Relaxed surfaces of Li2Rh2C (P4/mmm)

Miller indices refer to the conventional cell with roughly a = 4.0 Å, c = 4.1 Å. A slab's termination, or an adsorbate's site, needn't be the most stable one. Unless it was free, the lattice is the bulk crystal's, which may come from another functional.

A (001) slab (8 C, 16 Li and 16 Rh atoms), relaxed in r2SCAN+rVV10 with the first 20 atoms held:
40
Lattice="5.5488 0 0 0 5.5488 0 0 0 28.6618" pbc="T T F"
Li 0 0 11.262
Li 2.774 0 11.262
Li 0 2.774 11.262
Li 2.774 2.774 11.262
C 0 0 13.308
Rh 1.387 1.387 13.308
Rh 4.162 1.387 13.308
C 2.774 2.774 13.308
Rh 1.387 4.162 13.308
Rh 4.162 4.162 13.308
Li 0 0 15.354
Li 2.774 0 15.354
Li 0 2.774 15.354
Li 2.774 2.774 15.354
C 0 0 17.4
Rh 1.387 1.387 17.4
Rh 4.162 1.387 17.4
C 2.774 2.774 17.4
Rh 1.387 4.162 17.4
Rh 4.162 4.162 17.4
Li 0 0 7.164
Li 2.774 2.774 7.164
Li 2.774 0 7.562
Li 0 2.774 7.562
C 0 0 9.224
Rh 1.386 1.388 9.16
Rh 4.161 1.386 9.16
C 2.774 2.774 9.224
Rh 1.388 4.163 9.16
Rh 4.163 4.161 9.16
Li 2.774 0 19.344
Li 0 2.774 19.344
Li 0 0 19.54
Li 2.774 2.774 19.54
Rh 1.743 1.031 21.531
Rh 4.518 1.743 21.531
Rh 1.031 3.805 21.531
Rh 3.805 4.518 21.531
C 0 0 21.644
C 2.774 2.774 21.644

A (001) slab (16 C, 32 Li and 32 Rh atoms), relaxed in r2SCAN+rVV10:
80
Lattice="7.8471 0 0 0 7.8471 0 0 0 30.7078" pbc="T T F"
Li 4.029 0.555 7.204
Li 7.697 0.555 7.204
Li 5.863 5.061 7.253
Li 1.939 5.636 7.328
Rh 5.863 0.382 9.145
Rh 5.863 3.374 9.106
C 3.912 3.858 9.05
C 7.814 3.858 9.05
Rh 4.3 5.838 9.059
Rh 7.425 5.838 9.059
Rh 1.939 7.368 9.131
Rh 0.442 1.924 9.229
Rh 3.436 1.924 9.229
C 3.89 7.809 9.157
C 7.836 7.809 9.157
Rh 1.939 4.256 9.254
Li 0.025 0.028 11.222
Li 3.854 0.028 11.222
Li 3.967 3.922 11.161
Li 7.759 3.922 11.161
Li 5.863 5.93 11.3
Li 5.863 1.938 11.363
Li 1.939 2.035 11.425
Li 1.939 5.847 11.376
C 3.902 0.007 13.285
Rh 5.863 0.045 13.286
C 7.824 0.007 13.285
Rh 0.013 1.97 13.307
Rh 3.866 1.97 13.307
C 3.901 3.932 13.255
Rh 5.863 3.895 13.268
C 7.825 3.932 13.255
Rh 1.939 3.973 13.297
Rh 3.944 5.893 13.271
Rh 7.782 5.893 13.271
Rh 1.939 7.815 13.303
Li 3.902 0.009 15.338
Li 7.824 0.009 15.338
Li 1.939 1.971 15.33
Li 5.863 1.971 15.331
Li 3.902 3.933 15.311
Li 7.824 3.933 15.311
Li 1.939 5.895 15.319
Li 5.863 5.895 15.318
Rh 1.939 3.891 17.346
Rh 0.013 5.894 17.342
Rh 3.866 5.894 17.342
Rh 1.939 0.049 17.353
C 3.901 0.008 17.394
C 7.825 0.008 17.394
Rh 3.944 1.969 17.379
Rh 7.782 1.969 17.379
C 3.902 3.931 17.364
C 7.824 3.931 17.364
Rh 5.863 3.969 17.364
Rh 5.863 7.818 17.381
Li 1.939 5.959 19.224
Li 1.939 1.923 19.273
Li 5.863 2.006 19.35
Li 5.863 5.861 19.287
Li 0.025 3.952 19.427
Li 3.854 3.952 19.427
Li 3.967 7.845 19.489
Li 7.759 7.845 19.489
Rh 1.939 0.333 21.396
Rh 0.442 5.848 21.421
Rh 3.436 5.848 21.421
Rh 1.939 3.445 21.518
C 3.89 3.885 21.492
C 7.836 3.885 21.492
Rh 5.863 4.306 21.505
Rh 5.863 7.298 21.543
Rh 4.3 1.914 21.591
Rh 7.425 1.914 21.591
C 3.912 7.782 21.599
C 7.814 7.782 21.599
Li 1.939 1.712 23.321
Li 5.863 1.138 23.396
Li 4.029 4.479 23.445
Li 7.697 4.479 23.445
